Relaxed structures from a DFT study of these cases:
- H2 adsorbed on a full inhibitor layer of trimethoxy(propyl)silane (bound by Si(nPr)(OMe)3 + H* → SiC5H13O2* + CH4O; 2.5 per nm²) on amorphous HfO2 with 6.7 OH per nm²
- the reaction C5H13O3Si* + H2 → C5H14O3Si + H* at a full inhibitor layer of trimethoxy(propyl)silane (bound by Si(nPr)(OMe)3 + H* → SiC5H13O2* + CH4O; 2.5 per nm²) on amorphous HfO2 with 6.7 OH per nm²
- the reaction C5H13O2Si* + H2 → C5H14O2Si + H* at a full inhibitor layer of trimethoxy(propyl)silane (bound by Si(nPr)(OMe)3 + H* → SiC5H13O2* + CH4O; 2.5 per nm²) on amorphous HfO2 with 6.7 OH per nm²

They can include metastable forms and reference structures, such as a clean host or a free molecule. Learned potentials proposed many of the starting structures, and made any amorphous part.

A molecule (C5H14O3Si), relaxed in r2SCAN+rVV10:
23
C5H14O3Si
O 1.591 1.636 -0.382
Si 0.734 0.435 0.328
C -2.844 0.427 -1.905
C -1.357 0.353 -1.584
C -1.064 0.519 -0.089
H -3.261 1.388 -1.595
H -3.033 0.309 -2.974
H -3.396 -0.355 -1.378
H -0.955 -0.603 -1.934
H -0.823 1.126 -2.145
H -1.455 1.479 0.266
H -1.599 -0.245 0.488
C 0.997 -2.226 0.19
O 1.444 -0.943 -0.218
H 1.688 -2.97 -0.206
H -0.004 -2.439 -0.198
H 0.973 -2.313 1.281
C 2.076 0.614 2.637
O 0.833 0.551 1.952
H 1.873 0.621 3.707
H 2.704 -0.251 2.402
H 2.621 1.525 2.372
H 2.255 1.361 -1.016

A slab (C10H38Hf28O66Si2), relaxed in r2SCAN+rVV10 with the first 49 atoms held:
144
Lattice="11.0452 0 0 -0.3012 10.8186 0 0 0 32.5" pbc="T T F"
H 3.936 6.808 6
O 4.146 7.474 6.655
H 0.503 1.544 7.021
H 2.618 3.776 7.005
O 1.034 0.885 7.479
O 1.971 3.436 7.627
H 6.892 8.544 7.691
O 1.544 9.102 7.87
O 9.528 8.735 8.066
Hf 3.057 7.979 8.209
H 4.377 10.627 8.22
O 2.018 6.307 8.3
O 4.565 9.685 8.312
O 6.901 8.256 8.61
Hf -0.088 9.996 8.558
O 10.165 4.413 8.75
Hf 2.333 1.742 8.914
O 4.261 1.958 8.916
Hf 1.026 4.792 8.981
H 6.879 6.044 8.958
O 9.872 0.572 9.287
O 6.962 5.309 9.578
O 7.57 2.533 9.751
Hf 8.725 8.243 9.782
O 1.72 0.124 9.932
Hf 5.617 9.168 10.042
O 1.548 3.061 10.13
Hf 8.717 4.309 10.109
O 3.958 7.954 10.117
Hf 5.618 2.347 10.356
O 9.403 6.454 10.39
O 10.53 9.066 10.431
O 5.564 0.263 10.567
Hf 8.797 1.012 10.78
O 7.66 9.826 10.836
O 0.983 5.385 10.872
O 5.046 4.194 10.951
O 6.887 7.56 10.973
O 9.74 2.813 11.216
Hf 6.206 5.764 11.69
O 1.466 8.172 11.661
Hf 0.732 10.249 11.7
Hf -0.152 6.857 11.828
Hf 0.517 3.438 11.92
O 7.726 4.499 11.956
O 4.279 2.08 12.061
O 6.846 1.814 12.203
Hf 3.387 7.977 12.179
O 5.192 9.052 12.168
O 9.966 0.175 12.264
O 0.993 1.49 12.345
O 4.183 6.122 12.349
O 2.788 10.188 12.546
Hf 5.163 0.301 12.625
O 10.292 5.044 12.601
Hf 7.387 8.694 12.745
Hf 4.033 3.964 12.815
O 9.411 8.113 12.771
O 2.071 3.955 13.167
O 6.799 6.873 13.486
O 6.691 10.463 13.478
Hf 7.507 3.159 13.589
O 5.807 4.303 13.588
O 0.452 9.918 13.727
O 0.383 6.899 13.918
Hf 10.791 1.073 13.993
O -0.064 3.159 14.221
O 2.997 8.121 14.239
O 8.863 1.74 14.255
O 4.438 0.11 14.523
Hf 10.209 5.17 14.584
Hf 10.148 8.617 14.724
Hf 2.251 10.105 14.745
O 8.293 4.681 14.829
O 7.971 8.799 14.83
H 5.821 4.901 14.861
O 6.556 1.912 15.04
O 3.887 2.857 14.982
Hf 7.897 0.157 15.124
O 1.591 1.223 15.072
Hf 1.844 3.341 15.144
O 3.206 5.248 15.072
Hf 1.904 6.836 15.379
Hf 7.375 6.765 15.435
O 9.625 10.54 15.39
O 9.444 6.872 15.59
O 0.747 5.07 15.809
O 5.887 5.333 15.805
O 0.991 8.645 15.877
Hf 4.899 1.421 15.975
O 6.136 8.02 16.483
H 3.398 0.007 16.621
O 6.184 10.758 16.65
Hf 4.206 4.783 16.792
H 6.017 9.784 16.752
H 5.477 7.575 17.027
O 2.488 3.582 17.202
O 3.004 6.556 17.191
H 8.731 3.692 17.409
H 10.068 0.784 17.548
O 5.048 2.896 17.463
H 0.707 0.318 17.748
O 0.304 2.365 17.76
O 7.798 6.275 17.864
H 9.572 7.317 17.892
H 5.853 3.073 18.001
H 3.097 7.052 18.006
C 10.985 1.023 18.081
H 10.664 5.15 18.134
H 8.105 8.314 18.092
H 8.291 2.232 18.329
C 8.405 3.316 18.382
O 5.204 5.599 18.385
C 8.592 7.372 18.36
Si 1.59 3.105 18.481
O 7.135 3.86 18.738
H 0.813 6.31 18.728
Si 6.723 5.456 18.87
H 3.066 1.265 18.968
C 0.234 5.421 18.994
H 9.158 3.55 19.137
H 10.816 0.909 19.156
O 1.101 4.37 19.384
H 8.699 7.315 19.442
C 2.57 2.009 19.603
H 4.126 3.512 19.811
H 10.631 5.662 19.84
H 5.207 1.315 20.261
H 1.913 1.442 20.272
H 6.674 8.153 20.303
C 3.615 2.77 20.433
C 6.878 6.014 20.632
H 5.175 7.325 20.641
C 6.229 7.372 20.929
C 4.656 1.842 21.045
H 7.919 5.997 20.976
H 3.104 3.337 21.216
H 6.369 5.238 21.219
H 5.381 2.391 21.65
H 4.185 1.089 21.682
C 6.347 7.772 22.394
H 5.864 8.732 22.588
H 7.395 7.858 22.693
H 5.881 7.024 23.039

A slab (C15H50Hf28O69Si3), relaxed in r2SCAN+rVV10 with the first 49 atoms held:
165
Lattice="11.0452 0 0 -0.3012 10.8186 0 0 0 32.5" pbc="T T F"
H 3.936 6.808 6
O 4.147 7.473 6.655
H 0.503 1.544 7.021
H 2.618 3.776 7.005
O 1.034 0.885 7.479
O 1.971 3.436 7.627
H 6.892 8.544 7.691
O 1.544 9.102 7.869
O 9.528 8.735 8.066
Hf 3.057 7.979 8.209
H 4.377 10.627 8.22
O 2.018 6.307 8.3
O 4.565 9.685 8.312
O 6.901 8.257 8.61
Hf -0.088 9.996 8.559
O 10.165 4.413 8.75
Hf 2.333 1.742 8.914
O 4.261 1.958 8.916
Hf 1.026 4.792 8.981
H 6.879 6.044 8.958
O 9.872 0.572 9.287
O 6.962 5.309 9.578
O 7.571 2.533 9.751
Hf 8.725 8.243 9.782
O 1.72 0.124 9.932
Hf 5.617 9.168 10.042
O 1.548 3.061 10.13
Hf 8.717 4.309 10.109
O 3.958 7.954 10.117
Hf 5.618 2.347 10.356
O 9.403 6.454 10.389
O 10.53 9.066 10.431
O 5.564 0.263 10.567
Hf 8.797 1.012 10.78
O 7.66 9.826 10.836
O 0.983 5.385 10.872
O 5.046 4.194 10.951
O 6.887 7.56 10.973
O 9.74 2.813 11.216
Hf 6.206 5.764 11.69
O 1.466 8.172 11.661
Hf 0.733 10.249 11.7
Hf -0.152 6.857 11.828
Hf 0.517 3.438 11.92
O 7.726 4.499 11.956
O 4.279 2.079 12.061
O 6.846 1.814 12.203
Hf 3.387 7.977 12.179
O 5.192 9.052 12.168
O 9.954 0.16 12.268
O 0.978 1.472 12.329
O 4.176 6.114 12.337
O 10.291 5.031 12.587
O 2.811 10.18 12.555
Hf 5.157 0.306 12.652
Hf 4.015 4.001 12.748
Hf 7.39 8.697 12.742
O 9.408 8.103 12.762
O 2.09 3.826 13.177
O 6.791 6.863 13.472
O 6.685 10.455 13.492
Hf 7.471 3.127 13.632
O 5.748 4.226 13.618
O 0.459 9.907 13.724
O 0.377 6.87 13.891
Hf 10.797 1.07 13.986
O 8.866 1.737 14.249
O -0.063 3.154 14.23
O 3.009 8.111 14.227
O 4.416 0.257 14.55
Hf 10.2 5.152 14.57
Hf 10.163 8.598 14.724
Hf 2.271 10.103 14.723
O 8.274 4.673 14.817
O 7.986 8.79 14.828
H 5.789 4.909 14.86
O 3.186 5.14 15.002
Hf 7.924 0.14 15.131
O 1.592 1.22 15.06
O 6.577 1.871 15.151
Hf 1.87 3.343 15.193
Hf 1.922 6.8 15.346
O 3.868 2.82 15.429
Hf 7.363 6.763 15.418
O 9.654 10.539 15.412
O 9.436 6.849 15.578
O 0.738 5.061 15.807
O 5.856 5.374 15.781
O 0.954 8.567 15.858
Hf 4.987 1.309 16.216
O 6.056 8.036 16.378
H 6.093 9.616 16.67
O 3.029 10.46 16.676
O 6.268 10.617 16.657
H 10.408 2.93 16.803
Hf 4.216 4.695 16.766
H 5.298 7.616 16.801
H 0.542 1.624 17.112
O 3.08 6.564 17.056
O 2.384 3.678 17.375
O 5.256 2.983 17.514
C 10.802 2.24 17.56
H 3.274 7.218 17.745
H 9.326 7.643 17.706
H 9.988 1.572 17.849
H -0.083 10.246 17.799
O 7.706 6.389 17.878
H 5.982 3.203 18.128
H 0.643 6.881 18.092
H 8.951 3.912 18.217
H 10.517 5.561 18.223
H 7.797 8.449 18.156
C 8.423 7.566 18.307
Si 3.009 10.262 18.264
O 5.129 5.623 18.384
O 4.552 0.53 18.534
O 0.209 2.937 18.705
O 3.464 8.747 18.736
Si 1.618 3.788 18.811
C 0.228 6.128 18.771
H 0.334 8.93 18.848
C 0.187 10.013 18.833
Si 6.611 5.677 18.954
H 1.633 0.999 19.061
O 7.104 4.104 19.127
C 8.48 3.745 19.185
C 1.486 10.745 19.195
O 1.252 5.306 19.284
H 8.551 2.687 19.443
H 8.701 7.486 19.356
H 9.133 10.013 19.432
H 5.974 10.71 19.477
C 5.444 0.582 19.64
H 10.795 6.64 19.611
H 5.824 1.601 19.727
H 3.435 2.481 19.77
C 10.098 10.391 19.781
H 10.322 0.659 19.877
H 9.017 4.322 19.943
H 3.464 7.146 20.011
H 1.954 8.072 20.015
C 3.041 8.15 19.971
H 5.595 8.246 20.056
C 2.681 3.148 20.203
H 1.694 10.626 20.268
H 3.951 4.881 20.404
H 7.236 8.574 20.54
H 4.926 0.324 20.568
C 6.706 6.475 20.634
C 6.362 7.964 20.783
H 3.399 8.726 20.827
H 10.274 9.99 20.784
H 2.056 2.522 20.851
C 3.374 4.219 21.055
H 7.669 6.257 21.112
H 5.974 5.886 21.204
H 2.615 4.846 21.532
H 5.112 3.062 21.643
C 4.293 3.616 22.111
C 5.898 8.311 22.192
H 5.667 9.374 22.294
H 5.003 7.743 22.459
H 3.747 2.921 22.755
H 4.735 4.383 22.751
H 6.669 8.066 22.926

A slab (C15H52Hf28O69Si3), relaxed in r2SCAN+rVV10 with the first 49 atoms held:
167
Lattice="11.0452 0 0 -0.3012 10.8186 0 0 0 32.5" pbc="T T F"
H 3.936 6.808 6
O 4.147 7.473 6.655
H 0.503 1.544 7.021
H 2.618 3.776 7.005
O 1.034 0.885 7.479
O 1.971 3.436 7.627
H 6.892 8.544 7.691
O 1.544 9.102 7.869
O 9.528 8.735 8.066
Hf 3.057 7.979 8.209
H 4.377 10.627 8.22
O 2.018 6.307 8.3
O 4.565 9.685 8.312
O 6.901 8.257 8.61
Hf -0.088 9.996 8.559
O 10.165 4.413 8.75
Hf 2.333 1.742 8.914
O 4.261 1.958 8.916
Hf 1.026 4.792 8.981
H 6.879 6.044 8.958
O 9.872 0.572 9.287
O 6.962 5.309 9.578
O 7.571 2.533 9.751
Hf 8.725 8.243 9.782
O 1.72 0.124 9.932
Hf 5.617 9.168 10.042
O 1.548 3.061 10.13
Hf 8.717 4.309 10.109
O 3.958 7.954 10.117
Hf 5.618 2.347 10.356
O 9.403 6.454 10.389
O 10.53 9.066 10.431
O 5.564 0.263 10.567
Hf 8.797 1.012 10.78
O 7.66 9.826 10.836
O 0.983 5.385 10.872
O 5.046 4.194 10.951
O 6.887 7.56 10.973
O 9.74 2.813 11.216
Hf 6.206 5.764 11.69
O 1.466 8.172 11.661
Hf 0.733 10.249 11.7
Hf -0.152 6.857 11.828
Hf 0.517 3.438 11.92
O 7.726 4.499 11.956
O 4.279 2.079 12.061
O 6.846 1.814 12.203
Hf 3.387 7.977 12.179
O 5.192 9.052 12.168
O 9.939 0.15 12.275
O 0.965 1.461 12.327
O 4.18 6.111 12.341
O 10.293 5.028 12.586
O 2.811 10.179 12.556
Hf 5.161 0.311 12.651
Hf 7.391 8.699 12.737
Hf 4.021 4.01 12.766
O 9.408 8.094 12.759
O 2.099 3.769 13.163
O 6.771 6.869 13.484
O 6.689 10.454 13.482
Hf 7.46 3.122 13.64
O 5.736 4.21 13.691
O 0.46 9.897 13.721
O 0.39 6.863 13.885
Hf 10.787 1.06 13.984
O -0.072 3.151 14.231
O 3.016 8.103 14.221
O 8.865 1.739 14.259
O 4.422 0.249 14.548
Hf 10.205 5.153 14.568
Hf 10.173 8.591 14.718
Hf 2.275 10.094 14.716
O 8.269 4.685 14.813
O 7.984 8.783 14.81
H 5.854 4.886 15.029
O 3.173 5.079 14.959
Hf 7.93 0.128 15.125
O 1.57 1.204 15.067
O 6.575 1.837 15.136
Hf 1.834 3.312 15.188
Hf 1.949 6.787 15.351
Hf 7.39 6.761 15.408
O 9.655 10.525 15.408
O 3.845 2.767 15.495
O 9.446 6.848 15.565
O 0.744 5.068 15.801
O 5.892 5.379 15.931
O 0.965 8.546 15.857
Hf 5.009 1.26 16.234
O 6.239 7.995 16.561
Hf 4.178 4.561 16.714
H 6.177 9.58 16.729
O 3.045 10.444 16.654
O 6.295 10.59 16.662
H 0.226 2.031 16.956
O 3.214 6.549 16.983
H 10.026 3.32 17.076
O 2.31 3.609 17.331
H 5.712 7.574 17.254
O 5.378 2.972 17.471
C 10.569 2.544 17.628
H 3.357 7.202 17.686
H 9.632 7.913 17.654
H 9.848 1.786 17.947
H -0.136 10.301 17.865
H 6.07 3.292 18.075
O 8.157 6.557 18.096
H 0.718 6.988 18.088
H 8.052 8.636 18.056
Si 2.999 10.271 18.243
H 10.582 5.676 18.257
C 8.762 7.842 18.303
O 4.564 0.53 18.5
H 4.146 4.884 18.607
O 3.402 8.753 18.711
O 0.173 3.069 18.764
Si 1.638 3.841 18.802
C 0.327 6.227 18.773
H 1.682 1.104 18.853
H 4.929 5.764 18.876
C 0.176 10.147 18.902
O 5.657 6.504 19.018
H 0.306 9.067 19.013
C 1.804 0.056 19.136
O 7.152 4.324 19.137
O 1.366 5.393 19.227
H 8.119 2.527 19.311
Si 7.155 5.969 19.284
H 9.092 7.954 19.335
H 5.97 10.732 19.482
C 5.425 0.589 19.63
H 9.165 3.926 19.577
H -0.104 6.738 19.639
H 9.147 10.299 19.584
H 5.782 1.614 19.735
H 3.525 2.649 19.754
C 8.165 3.524 19.75
H 10.435 0.916 19.902
H 2.874 7.147 19.882
C 10.145 10.642 19.869
C 3.153 8.194 20.006
H 2.031 0.083 20.211
C 2.669 3.165 20.204
H 4.885 0.313 20.54
H 2.339 8.718 20.514
H 4.062 8.253 20.606
H 2.086 2.397 20.724
H 3.614 5.039 20.718
H 7.508 8.612 20.741
H 7.988 3.441 20.826
H 10.342 10.289 20.886
H 8.857 6.424 21.019
C 7.762 6.465 20.974
C 3.172 4.184 21.233
H 6.168 7.805 21.512
C 7.26 7.83 21.466
H 5.09 3.265 21.621
H 7.415 5.693 21.674
H 2.323 4.576 21.801
C 4.204 3.583 22.179
H 3.808 2.704 22.697
C 7.83 8.208 22.827
H 8.921 8.264 22.789
H 4.527 4.301 22.937
H 7.458 9.177 23.164
H 7.565 7.463 23.581

A slab (C10H38Hf28O66Si2), relaxed in r2SCAN+rVV10 with the first 49 atoms held:
144
Lattice="11.0452 0 0 -0.3012 10.8186 0 0 0 32.5" pbc="T T F"
H 3.936 6.808 6
O 4.147 7.473 6.655
H 0.503 1.544 7.021
H 2.618 3.776 7.005
O 1.034 0.885 7.479
O 1.971 3.436 7.627
H 6.892 8.544 7.691
O 1.544 9.102 7.869
O 9.528 8.735 8.066
Hf 3.057 7.979 8.209
H 4.377 10.627 8.22
O 2.018 6.307 8.3
O 4.565 9.685 8.312
O 6.901 8.257 8.61
Hf -0.088 9.996 8.559
O 10.165 4.413 8.75
Hf 2.333 1.742 8.914
O 4.261 1.958 8.916
Hf 1.026 4.792 8.981
H 6.879 6.044 8.958
O 9.872 0.572 9.287
O 6.962 5.309 9.578
O 7.571 2.533 9.751
Hf 8.725 8.243 9.782
O 1.72 0.124 9.932
Hf 5.617 9.168 10.042
O 1.548 3.061 10.13
Hf 8.717 4.309 10.109
O 3.958 7.954 10.117
Hf 5.618 2.347 10.356
O 9.403 6.454 10.389
O 10.53 9.066 10.431
O 5.564 0.263 10.567
Hf 8.797 1.012 10.78
O 7.66 9.826 10.836
O 0.983 5.385 10.872
O 5.046 4.194 10.951
O 6.887 7.56 10.973
O 9.74 2.813 11.216
Hf 6.206 5.764 11.69
O 1.466 8.172 11.661
Hf 0.733 10.249 11.7
Hf -0.152 6.857 11.828
Hf 0.517 3.438 11.92
O 7.726 4.499 11.956
O 4.279 2.079 12.061
O 6.846 1.814 12.203
Hf 3.387 7.977 12.179
O 5.192 9.052 12.168
O 9.946 0.157 12.269
O 0.969 1.466 12.33
O 4.169 6.109 12.33
O 10.295 5.026 12.586
O 2.811 10.182 12.559
Hf 5.149 0.305 12.654
Hf 4.009 4.013 12.745
Hf 7.384 8.699 12.736
O 9.405 8.086 12.777
O 2.093 3.785 13.181
O 6.738 6.88 13.458
O 6.685 10.454 13.49
Hf 7.46 3.109 13.638
O 5.734 4.194 13.646
O 0.456 9.899 13.721
O 0.389 6.859 13.89
Hf 10.793 1.063 13.988
O -0.067 3.151 14.242
O 3.032 8.108 14.225
O 8.862 1.729 14.264
O 4.427 0.251 14.559
Hf 10.227 5.144 14.569
Hf 10.175 8.582 14.739
Hf 2.268 10.099 14.729
O 8.275 4.696 14.805
O 7.954 8.758 14.821
H 5.778 4.922 14.904
O 3.194 5.114 14.973
Hf 7.926 0.114 15.136
O 1.578 1.21 15.074
O 6.58 1.831 15.169
Hf 1.869 3.332 15.21
Hf 7.433 6.717 15.37
Hf 1.956 6.79 15.35
O 9.646 10.512 15.396
O 3.852 2.781 15.518
O 9.472 6.83 15.611
O 0.759 5.063 15.802
O 5.852 5.41 15.805
O 0.977 8.566 15.839
Hf 4.982 1.286 16.243
O 3.048 10.46 16.669
O 6.307 10.59 16.701
Hf 4.213 4.681 16.771
H 0.125 1.88 16.917
H 9.992 3.232 16.956
O 3.132 6.573 17.038
O 6.702 7.69 16.973
H 6.262 9.645 16.966
O 2.348 3.715 17.384
O 5.347 3.018 17.511
C 10.485 2.457 17.555
H 6.119 7.188 17.56
H 3.374 7.264 17.674
H 0.084 6.817 17.83
H -0.017 10.059 17.815
H 9.717 1.76 17.902
H 6.047 3.242 18.125
H 10.154 5.396 18.238
Si 3.022 10.285 18.262
H 4.967 5.461 18.366
O 4.552 0.588 18.498
C -0.152 6.104 18.624
O 0.101 2.994 18.674
O 3.52 8.786 18.706
Si 1.465 3.911 18.753
H 1.578 1.008 18.91
C 0.264 9.918 18.863
H 0.514 8.857 18.958
O 1.023 5.45 19.073
C 1.494 10.785 19.165
H 6.32 0.224 19.496
H 10.451 6.645 19.465
H 9.237 9.698 19.479
H 10.21 0.5 19.742
C 5.364 0.726 19.66
H 5.526 1.787 19.849
H 2.596 7.275 19.776
C 10.133 10.25 19.773
H 3.169 2.601 19.888
C 3.25 8.131 19.954
C 2.447 3.352 20.231
H 1.694 10.795 20.245
H 3.846 4.996 20.329
H 4.196 7.778 20.364
H 4.866 0.29 20.529
H 2.773 8.807 20.667
H 10.359 9.996 20.812
H 1.759 2.824 20.904
C 3.181 4.451 21.007
H 2.45 5.177 21.376
H 4.759 3.204 21.819
C 3.99 3.896 22.173
H 4.492 4.688 22.731
H 3.35 3.347 22.869
